Relaxed surfaces of SrCsRu4As4 (P4/mmm)

Miller indices refer to the conventional cell with roughly a = 4.1 Å, c = 12.7 Å. A slab's termination, or an adsorbate's site, needn't be the most stable one. Unless it was free, the lattice is the bulk crystal's, which may come from another functional.

A (001) slab (8 As, 2 Cs, 8 Ru and 2 Sr atoms), relaxed in r2SCAN+rVV10:
20
Lattice="5.8617 0 0 0 5.8617 0 0 0 29.0116" pbc="T T F"
Cs 2.931 0 8.455
As 0 0 10.458
As 2.931 2.931 10.458
Ru 1.458 1.473 11.705
Ru 4.404 1.473 11.705
Ru 1.458 4.388 11.705
Ru 4.404 4.388 11.705
As 2.931 0 12.895
As 0 2.931 12.923
Sr 0 0 14.506
Sr 2.931 2.931 14.506
As 2.931 0 16.088
As 0 2.931 16.117
Ru 1.473 1.458 17.306
Ru 4.388 1.458 17.306
Ru 1.473 4.404 17.306
Ru 4.388 4.404 17.306
As 0 0 18.553
As 2.931 2.931 18.553
Cs 0 2.931 20.557

A (101) slab (12 As, 3 Cs, 12 Ru and 3 Sr atoms), relaxed in r2SCAN+rVV10:
30
Lattice="4.1449 0 0 0 13.2943 0 0 0 27.2103" pbc="T T F"
As 2.072 0.909 8.212
As 0 8.507 8.361
Ru 0 1.942 8.708
Ru 2.072 9.476 8.88
Cs 2.072 5.449 9.41
Sr 0 12.088 9.514
Ru 2.072 1.326 10.571
Ru 0 8.803 10.747
As 0 2.54 10.993
As 2.072 9.953 11.175
As 2.072 12.839 12.164
As 0 6.932 12.297
Ru 0 0.681 12.54
Ru 2.072 8.113 12.702
Cs 2.072 4.063 13.605
Sr 0 10.71 13.605
Ru 2.072 0.012 14.509
Ru 0 7.444 14.67
As 0 1.193 14.913
As 2.072 8.58 15.046
As 2.072 11.467 16.035
As 0 5.585 16.218
Ru 0 12.616 16.463
Ru 2.072 6.799 16.64
Sr 0 9.332 17.697
Cs 2.072 2.676 17.8
Ru 2.072 11.943 18.33
Ru 0 6.184 18.503
As 0 12.913 18.849
As 2.072 7.216 18.999

A (112) slab (16 As, 4 Cs, 16 Ru and 4 Sr atoms), relaxed in r2SCAN+rVV10:
40
Lattice="5.8617 0 0 0 13.9254 0 0 0 26.2861" pbc="T T F"
As 0 3.348 8.3
As 0 11.307 8.487
Cs 2.931 5.815 8.734
Sr 2.931 12.779 8.908
Ru 1.626 1.864 9.132
Ru 4.235 1.864 9.132
Ru 1.543 9.792 9.45
Ru 4.319 9.792 9.45
As 0 0.149 9.734
As 0 8.029 10.085
As 2.931 2.448 11.052
As 2.931 10.241 11.305
Ru 1.449 0.576 11.621
Ru 4.413 0.576 11.621
Cs 0 4.576 11.742
Sr 0 11.489 11.748
Ru 1.465 8.457 11.969
Ru 4.397 8.457 11.969
As 2.931 12.849 12.467
As 2.931 6.704 12.782
As 0 1.053 13.504
As 0 8.833 13.819
Ru 1.466 13.226 14.317
Ru 4.396 13.226 14.317
Cs 2.931 3.181 14.544
Sr 2.931 10.194 14.538
Ru 1.482 7.181 14.665
Ru 4.38 7.181 14.665
As 0 11.441 14.981
As 0 5.309 15.235
As 2.931 13.653 16.201
As 2.931 7.608 16.553
Ru 1.388 11.89 16.836
Ru 4.474 11.89 16.836
Ru 1.304 5.893 17.155
Ru 4.557 5.893 17.155
Sr 0 8.903 17.379
Cs 0 1.942 17.552
As 2.931 10.376 17.799
As 2.931 4.409 17.986

A (213) slab (28 As, 7 Cs, 28 Ru and 7 Sr atoms), relaxed in r2SCAN+rVV10:
70
Lattice="9.2682 0 0 -1.8536 13.8015 0 0 0 27.7134" pbc="T T F"
Cs 1.061 8.276 8.528
Ru -0.671 12.167 8.474
As 6.587 13.566 8.516
Sr 1.888 1.476 8.679
As 3.518 11.107 8.718
Ru 0.274 4.44 8.758
As 4.543 3.398 8.876
As 7.507 5.711 8.859
Ru 1.677 12.44 9.14
Ru 2.703 4.684 9.489
Ru 4.661 12.823 9.813
As 4.618 0.529 10.182
Sr 7.388 2.301 10.188
Ru 5.575 5.121 10.155
Cs 6.418 9.122 10.227
As 3.684 6.625 10.541
As -0.02 11.512 10.639
Ru 7.417 13.157 10.71
As 0.925 3.901 10.902
Ru 8.336 5.46 11.065
Ru 0.943 13.544 11.595
Ru 1.851 5.864 11.941
As 0.928 1.163 11.958
As 5.545 12.378 12.034
Sr 3.747 2.993 12.151
Cs 2.79 9.869 12.199
As -0.005 7.366 12.256
Ru 5.559 0.125 12.369
As 6.462 4.782 12.382
Ru 4.616 6.257 12.743
Ru 8.331 0.473 13.251
As 6.489 1.951 13.596
Ru 7.396 6.626 13.588
As 1.88 13.128 13.767
Sr 0 3.734 13.857
As 5.534 8.142 13.946
Cs -0.927 10.635 13.857
Ru 1.872 0.843 14.125
As 2.78 5.517 14.117
Ru 0.937 6.996 14.462
Ru 4.652 1.211 14.971
As 2.806 2.687 15.331
Ru 3.709 7.343 15.345
As 0.005 0.102 15.457
Cs 4.624 11.401 15.515
Sr 5.521 4.476 15.562
As 1.869 8.892 15.68
Ru 7.417 1.604 15.772
As 8.34 6.305 15.755
Ru 6.471 7.726 16.119
Ru 0.933 2.009 16.649
As 8.343 3.568 16.812
Ru -0.002 8.114 17.003
As 7.435 9.758 17.075
As 5.585 0.843 17.173
Sr 1.88 5.167 17.525
As 4.65 6.94 17.532
Cs 0.996 12.148 17.487
Ru 3.694 2.348 17.558
Ru 2.754 8.448 17.9
Ru 6.566 2.785 18.224
Ru 5.738 8.83 18.573
As 4.725 4.071 18.838
As 1.761 1.757 18.854
Ru -0.274 3.029 18.955
Sr 7.381 5.992 19.035
As 3.897 10.163 18.995
As 0.828 7.704 19.198
Ru -1.183 9.104 19.239
Cs 6.354 12.994 19.186

A (103) slab (16 As, 4 Cs, 16 Ru and 4 Sr atoms), relaxed in r2SCAN+rVV10:
40
Lattice="4.1449 0 0 0 17.725 0 0 0 27.2512" pbc="T T F"
Ru 2.072 1.948 8.362
As 2.072 17.342 8.794
Ru 0 11.542 8.931
As 0 2.824 9.024
Cs 2.072 6.131 9.198
Sr 0 14.988 9.263
As 0 9.228 9.432
As 2.072 12.46 9.461
Ru 0 0.539 9.74
Ru 2.072 10.143 10.303
Ru 2.072 16.815 11.178
Ru 0 8.604 11.748
As 2.072 14.501 11.757
Cs 2.072 3.067 12.143
Sr 0 11.982 12.098
As 0 17.699 12.069
As 0 6.236 12.302
As 2.072 9.42 12.597
Ru 0 15.33 12.626
Ru 2.072 7.096 13.188
Ru 2.072 13.816 14.063
Ru 0 5.581 14.625
As 2.072 11.492 14.654
As 0 14.675 14.949
Cs 2.072 0.12 15.108
As 0 3.213 15.182
Sr 0 8.929 15.153
As 2.072 6.41 15.494
Ru 0 12.308 15.503
Ru 2.072 4.096 16.073
Ru 2.072 10.768 16.948
Ru 0 2.648 17.511
As 2.072 8.451 17.79
As 0 11.684 17.819
Sr 0 5.924 17.989
Cs 2.072 14.78 18.053
As 0 0.363 18.228
Ru 0 9.37 18.32
As 2.072 3.569 18.457
Ru 2.072 1.239 18.89

A (314) slab (36 As, 9 Cs, 36 Ru and 9 Sr atoms), relaxed in r2SCAN+rVV10:
90
Lattice="13.1072 0 0 -2.6214 13.6765 0 0 0 27.5664" pbc="T T F"
As 9.312 13.266 8.318
Ru -1.75 11.978 8.527
As 10.583 5.187 8.608
Ru -0.32 4.338 8.743
Cs 0.215 8.129 8.687
Sr 1.388 1.452 8.831
As 2.387 11.143 9.271
As 3.888 3.491 9.44
As 7.876 0.095 9.486
Ru 0.46 12.379 9.522
Ru 7.312 12.534 9.471
Ru 8.583 4.887 9.795
As 6.538 6.088 9.816
Sr 10.47 2.005 9.886
Ru 1.917 4.662 9.852
Cs 9.175 8.756 9.933
Ru 3.28 12.899 10.548
Ru 9.859 12.933 10.622
As 3.92 0.641 10.699
As -1.361 11.363 10.766
Ru 4.593 5.245 10.891
As 0.005 3.765 10.966
Ru 11.173 5.187 10.952
As 2.62 6.654 11.048
Sr 6.544 2.529 11.14
Cs 5.179 9.349 11.123
As 7.872 12.007 11.7
Ru 5.891 13.447 11.769
Ru -0.635 13.418 11.869
As 0.021 1.076 11.998
As 9.153 4.405 12.002
Ru 7.173 5.792 12.105
Ru 0.67 5.742 12.17
As -1.296 7.138 12.24
Sr 2.681 3.006 12.581
Cs 1.342 9.829 12.636
As 3.935 12.517 12.857
Ru 4.602 0.257 12.986
Ru 11.131 0.271 13.011
As 9.156 1.628 13.126
As 5.235 4.928 13.209
Ru 9.818 6.287 13.303
Ru 3.281 6.279 13.351
As 7.825 7.706 13.432
Sr 11.796 3.517 13.783
Cs 10.486 10.355 13.783
As 0.04 13.005 14.134
Ru 7.204 0.755 14.215
Ru 0.668 0.748 14.263
As 5.251 2.106 14.358
As 1.33 5.406 14.441
Ru -0.645 6.763 14.556
Ru 5.883 6.778 14.58
As 3.929 8.194 14.709
Cs 6.522 10.882 14.93
Sr 7.805 4.028 14.986
As 9.16 13.573 15.326
Ru 9.816 1.293 15.396
Ru 3.313 1.242 15.461
As 1.333 2.629 15.564
As 10.465 5.958 15.569
Ru 8.499 7.293 15.698
Ru 1.973 7.263 15.797
As -0.007 8.703 15.867
Sr 3.942 4.506 16.426
Cs 2.686 11.362 16.444
As 7.866 0.381 16.518
Ru 12.42 1.848 16.614
As 10.481 3.269 16.601
Ru 5.892 1.79 16.676
As 9.225 9.348 16.8
As 6.566 6.394 16.868
Ru 11.112 7.778 16.945
Ru 4.584 7.812 17.018
Cs -1.311 11.955 17.633
Ru 8.568 2.373 17.714
Sr 0.016 5.029 17.68
As 3.947 0.946 17.75
Ru 1.902 2.147 17.771
Ru 7.404 8.331 18.044
As 6.597 3.543 18.127
As 2.609 6.94 18.08
Ru 0.552 8.177 18.095
As 5.477 9.568 18.296
Sr 9.097 5.582 18.736
Ru 10.806 2.697 18.824
Cs 7.649 12.582 18.88
As -0.098 1.848 18.959
Ru 9.614 8.733 19.039
As 11.659 7.445 19.248

A (215) slab (28 As, 7 Cs, 28 Ru and 7 Sr atoms), relaxed in r2SCAN+rVV10:
70
Lattice="9.2682 0 0 0 15.6671 0 0 0 27.1394" pbc="T T F"
As 5.648 9.446 8.287
Ru 7.691 8.223 8.461
As 2.685 7.237 8.822
Cs 4.702 12.972 8.928
Sr 0.031 5.336 9.031
Ru 0.852 8.64 9.123
As 6.58 3.639 9.273
Ru 8.59 2.282 9.581
Ru 3.717 9.209 9.677
As 1.821 10.769 9.694
As 3.518 1.296 9.959
Ru 1.681 2.695 10.151
Sr 5.538 6.489 10.303
Ru 6.483 9.74 10.485
Cs 0.881 14.326 10.518
Ru 4.655 3.218 10.708
As 2.764 4.776 10.726
As 8.345 8.188 10.662
Ru -0.001 10.338 11.243
As 7.414 11.877 11.194
Ru 7.407 3.802 11.505
As 9.234 2.192 11.837
As 4.604 9.415 11.916
Ru 2.761 10.938 11.92
Cs 6.455 15.484 11.884
Sr 1.897 7.636 12.074
Ru 0.942 4.375 12.285
As 8.346 5.845 12.298
As 3.678 13.058 12.644
Ru 5.541 11.488 12.66
Ru 3.708 4.927 12.944
As 5.548 3.357 12.974
As 0.932 10.545 13.434
Ru 8.354 12.054 13.425
Cs 2.78 0.939 13.57
Sr 7.415 8.772 13.57
Ru 6.475 5.491 13.714
As 4.629 6.999 13.706
Ru 1.853 12.618 14.195
As 0.013 14.188 14.166
As 1.883 4.486 14.495
Ru 0.02 6.057 14.48
As 6.483 11.7 14.841
Ru 4.619 13.17 14.854
Sr 3.663 9.909 15.065
Ru 2.8 6.607 15.219
As 0.957 8.13 15.224
Cs 8.375 2.06 15.255
As 5.595 15.353 15.303
Ru 7.422 13.743 15.634
As 7.415 5.668 15.945
Ru 5.561 7.207 15.896
As 2.797 12.769 16.414
Ru 0.906 14.327 16.432
As 6.484 9.357 16.477
Cs 4.68 3.218 16.621
Ru 8.346 7.805 16.654
Sr 0.023 11.056 16.837
Ru 3.88 14.849 16.988
As 2.043 0.581 17.181
As 3.74 6.776 17.446
Ru 1.844 8.336 17.462
Ru 6.239 15.263 17.559
As 8.249 13.906 17.866
Ru 4.709 8.905 18.017
Sr 5.529 12.209 18.108
Cs 0.859 4.573 18.211
As 2.876 10.308 18.317
Ru 7.138 9.321 18.678
As 9.181 8.099 18.852

A (203) slab (24 As, 6 Cs, 24 Ru and 6 Sr atoms), relaxed in r2SCAN+rVV10 with the first 24 atoms held:
60
Lattice="4.1449 0 0 0 28.1576 0 0 0 28.6157" pbc="T T F"
Ru 2.072 7.01 12.458
As 2.072 11.835 12.523
Ru 0 21.089 12.458
Cs 2.072 2.921 12.756
As 2.072 22.165 12.988
Ru 0 12.911 13.053
Ru 2.072 26.989 13.053
As 0 28.106 13.602
Sr 0 9.503 13.685
As 0 19.057 13.768
Ru 0 6.095 14.318
Ru 2.072 20.174 14.318
As 2.072 24.998 14.382
Cs 2.072 16.085 14.615
As 2.072 7.171 14.847
Ru 2.072 11.995 14.912
Ru 0 26.074 14.912
As 0 13.112 15.462
Sr 0 22.666 15.545
As 0 4.063 15.628
Ru 2.072 5.18 16.177
As 2.072 10.004 16.242
Ru 0 19.259 16.177
Cs 2.072 1.091 16.474
As 0 8 8.206
As 2.072 13.672 8.791
Cs 2.072 4.908 8.936
Ru 2.072 8.889 8.857
Ru 0 14.634 9.411
Ru 2.072 0.707 9.477
Sr 0 11.404 9.823
As 0 1.741 9.866
As 0 21.104 10.042
Ru 0 7.965 10.612
As 2.072 26.79 10.622
Cs 2.072 17.99 10.653
Ru 2.072 21.992 10.668
As 2.072 9.045 11.198
Ru 2.072 13.804 11.181
Ru 0 27.931 11.221
Sr 0 24.543 11.704
As 0 14.951 11.756
As 0 5.903 11.9
As 2.072 20.362 16.696
Ru 0 11.082 16.799
Ru 2.072 25.002 16.767
As 0 26.128 17.316
As 0 17.206 17.447
Sr 0 7.626 17.531
Ru 0 4.393 17.971
Ru 2.072 18.363 18.025
As 2.072 23.004 18.213
Ru 0 24.014 18.43
As 2.072 5.361 18.566
Ru 2.072 10.154 18.571
Cs 2.072 14.177 18.582
As 0 11.05 19.208
Sr 0 20.659 19.243
Ru 0 17.542 19.791
As 2.072 18.53 20.421

A (304) slab (36 As, 9 Cs, 36 Ru and 9 Sr atoms), relaxed in r2SCAN+rVV10 with the first 35 atoms held:
90
Lattice="4.1449 0 0 0 41.3631 0 0 0 29.3845" pbc="T T F"
Ru 2.072 7.366 12.486
As 0 28.492 12.681
Ru 0 13.287 12.815
Cs 2.072 3.294 12.967
Ru 0 34.664 13.119
As 0 19.46 13.253
Ru 2.072 40.586 13.448
Sr 0 9.911 13.6
As 2.072 25.422 13.6
As 2.072 35.763 13.6
Ru 2.072 20.6 13.752
As 0 0.363 13.946
Ru 0 26.521 14.08
Cs 2.072 16.528 14.233
Ru 0 6.535 14.385
As 0 32.694 14.519
Ru 2.072 12.456 14.713
As 2.072 7.634 14.866
Sr 0 23.145 14.866
As 2.072 38.656 14.865
Ru 2.072 33.834 15.018
As 0 13.597 15.212
Ru 0 39.755 15.346
Cs 2.072 29.762 15.498
Ru 0 19.769 15.651
As 0 4.564 15.785
Ru 2.072 25.69 15.979
As 2.072 10.527 16.131
As 2.072 20.868 16.131
Sr 0 36.379 16.131
Ru 2.072 5.705 16.284
As 0 26.83 16.478
Ru 0 11.626 16.612
Cs 2.072 1.633 16.764
Ru 0 33.003 16.916
As 0 8.162 8.193
As 2.072 13.857 8.528
Ru 2.072 9.079 8.804
Cs 2.072 5.11 9.061
Ru 0 14.846 9.105
As 0 21.395 9.464
Sr 0 11.637 9.657
Ru 2.072 0.935 9.791
As 2.072 27.075 9.782
As 0 1.986 10.134
Ru 2.072 22.311 10.071
Cs 2.072 18.276 10.193
Ru 0 28.066 10.354
Ru 0 8.236 10.598
As 0 34.57 10.704
Ru 2.072 14.09 10.91
Sr 0 24.86 10.923
As 2.072 40.278 11.029
As 2.072 9.34 11.134
Ru 2.072 35.485 11.289
As 0 15.267 11.432
Cs 2.072 31.483 11.454
Ru 0 0.081 11.576
Ru 0 21.462 11.867
As 0 6.234 11.979
Ru 2.072 27.322 12.163
Sr 0 38.081 12.21
As 2.072 12.178 12.344
As 2.072 22.571 12.4
As 0 17.786 17.034
Ru 2.072 38.765 17.247
As 2.072 23.719 17.331
As 2.072 34.129 17.385
Sr 0 8.209 17.525
Ru 2.072 18.959 17.557
As 0 39.914 17.746
Ru 0 24.827 17.864
Ru 0 5 18.111
Cs 2.072 14.808 18.281
As 0 31.008 18.278
Ru 2.072 10.794 18.444
As 2.072 5.994 18.662
Sr 0 21.423 18.808
Ru 2.072 32.191 18.803
As 2.072 36.833 18.782
As 0 11.722 19.026
Ru 0 37.852 18.953
Ru 0 18.211 19.363
Cs 2.072 28.011 19.536
Ru 2.072 23.976 19.66
As 2.072 19.2 19.938
Sr 0 34.535 19.917
As 0 24.892 20.267
Ru 0 31.448 20.603
As 2.072 32.463 21.19

A (113) slab (40 As, 10 Cs, 40 Ru and 10 Sr atoms), relaxed in r2SCAN+rVV10:
100
Lattice="11.7234 0 0 2.9309 15.3905 0 0 0 28.4074" pbc="T T F"
Cs 11.723 4.147 7.889
As 2.941 9.167 8.571
As 8.783 9.173 8.581
Ru 4.48 7.498 9.207
Ru 7.244 7.499 9.209
Ru 10.321 7.494 9.21
Ru 13.126 7.493 9.209
Sr 5.855 10.505 9.241
Sr 11.73 10.495 9.238
As 2.931 15.043 9.284
As 8.793 14.981 9.283
As 2.954 5.635 9.469
As 8.769 5.636 9.467
Ru 4.551 13.443 9.914
Ru 7.157 13.41 9.908
Ru 10.428 13.408 9.904
Ru 13.034 13.441 9.909
Cs 3.029 1.867 10.345
Cs 8.695 1.867 10.345
As 8.792 11.627 10.254
As 2.931 11.651 10.252
As 11.723 7.535 11.101
As 5.862 7.554 11.117
Ru 1.472 5.651 11.384
Ru 4.396 5.667 11.404
Ru 7.327 5.666 11.403
Ru 10.252 5.65 11.383
As 5.861 3.798 11.843
As 11.724 3.777 11.812
Sr 2.934 8.72 11.836
Sr 8.79 8.716 11.84
As 5.862 13.7 11.903
As 11.723 13.7 11.898
Ru 4.382 11.77 12.184
Ru 7.343 11.766 12.184
Ru 10.244 11.763 12.179
Ru 13.202 11.767 12.179
As 5.861 10.01 12.782
As 11.724 9.998 12.758
Cs 5.861 0.193 12.948
Cs 11.724 0.208 12.931
As 2.924 5.726 13.297
As 8.8 5.725 13.296
Ru 1.461 3.889 13.743
Ru 10.263 3.889 13.743
Ru 4.401 3.905 13.766
Ru 7.322 3.905 13.766
As 2.926 11.98 14.111
As 8.797 11.98 14.112
Sr 5.861 7.023 14.211
Sr 11.724 7.014 14.197
As 2.935 2.057 14.297
As 8.788 2.058 14.295
Ru 10.263 10.132 14.642
Ru 13.185 10.132 14.641
Ru 4.401 10.148 14.664
Ru 7.322 10.148 14.665
As 2.938 8.311 15.111
As 8.785 8.312 15.112
Cs 5.861 13.829 15.476
Cs 11.724 13.844 15.46
As 5.861 4.039 15.649
As 11.724 4.027 15.625
Ru 1.48 2.267 16.224
Ru 4.383 2.27 16.229
Ru 7.341 2.274 16.229
Ru 10.242 2.271 16.224
As 5.862 0.337 16.509
As 11.723 0.337 16.504
Sr 2.928 5.318 16.572
Sr 8.795 5.321 16.567
As 11.724 10.24 16.564
As 5.861 10.26 16.595
Ru 4.39 8.386 17.024
Ru 7.333 8.387 17.024
Ru 10.258 8.371 17.004
Ru 13.189 8.37 17.004
As 5.862 6.502 17.307
As 11.723 6.483 17.291
Cs 2.833 12.17 18.063
Cs 8.891 12.17 18.063
As 2.93 2.386 18.155
As 8.793 2.41 18.154
Ru 1.311 0.595 18.494
Ru 4.551 0.597 18.498
Ru 7.157 0.629 18.504
Ru 10.428 0.627 18.499
As 2.907 8.402 18.939
As 8.816 8.401 18.94
As 5.862 14.385 19.124
As 11.723 14.447 19.124
Sr 5.855 3.542 19.169
Sr 11.73 3.532 19.166
Ru 1.382 6.539 19.2
Ru 4.459 6.544 19.199
Ru 7.264 6.543 19.197
Ru 10.341 6.539 19.199
As 2.921 4.87 19.837
As 8.802 4.864 19.826
Cs 5.862 9.89 20.518

A (302) slab (32 As, 8 Cs, 32 Ru and 8 Sr atoms), relaxed in r2SCAN+rVV10 with the first 33 atoms held:
80
Lattice="4.1449 0 0 0 38.791 0 0 0 28.3747" pbc="T T F"
Ru 2.072 8.74 11.983
As 0 28.609 12.087
As 2.072 0.214 12.239
Ru 0 1.385 12.495
Sr 0 11.454 12.577
Ru 0 21.523 12.658
As 2.072 22.695 12.914
As 0 33.09 13.067
Ru 2.072 14.168 13.17
Cs 2.072 4.841 13.251
Ru 2.072 34.306 13.333
As 0 15.384 13.436
As 2.072 25.779 13.589
Ru 0 26.951 13.845
Sr 0 37.02 13.926
Ru 0 8.297 14.007
As 2.072 9.469 14.264
As 0 19.864 14.416
Ru 2.072 0.942 14.52
Cs 2.072 30.407 14.601
Ru 2.072 21.08 14.682
As 0 2.158 14.786
As 2.072 12.553 14.939
Ru 0 13.725 15.195
Sr 0 23.794 15.276
Ru 0 33.863 15.357
As 2.072 35.034 15.613
As 0 6.639 15.766
Ru 2.072 26.508 15.87
Ru 2.072 7.854 16.032
Cs 2.072 17.181 15.951
As 0 27.724 16.136
As 2.072 38.119 16.288
As 2.072 1.148 8.184
Ru 0 2.23 8.563
As 0 34.249 8.971
Cs 2.072 5.776 9.08
Ru 2.072 35.267 9.386
As 2.072 26.637 9.528
Sr 0 37.95 9.718
Ru 0 27.722 9.892
Ru 0 9.312 10.157
As 2.072 10.427 10.24
As 0 20.943 10.314
Cs 2.072 31.323 10.304
Ru 2.072 1.827 10.477
Ru 2.072 21.97 10.704
As 0 3.081 10.772
As 2.072 13.345 10.892
Sr 0 24.687 11.086
Ru 0 14.415 11.263
Ru 0 34.785 11.315
As 2.072 35.975 11.62
As 0 7.513 11.714
Cs 2.072 18.072 11.67
Ru 2.072 27.358 11.809
Ru 0 0.508 16.569
Sr 0 10.548 16.745
Ru 0 20.677 16.714
As 2.072 21.894 16.917
As 0 32.187 17.106
Ru 2.072 13.272 17.152
Ru 2.072 33.442 17.385
As 0 14.311 17.525
Cs 2.072 3.95 17.558
As 2.072 24.832 17.558
Ru 0 26.016 17.883
Ru 0 7.517 17.959
Sr 0 36.122 18.118
As 2.072 8.605 18.308
Ru 2.072 0.037 18.512
As 0 19.221 18.615
Ru 2.072 20.337 18.668
As 0 1.06 18.914
Cs 2.072 29.467 18.907
Ru 0 33.073 19.302
Sr 0 22.876 19.428
As 2.072 34.158 19.666
Ru 2.072 25.493 19.809
As 0 26.522 20.234
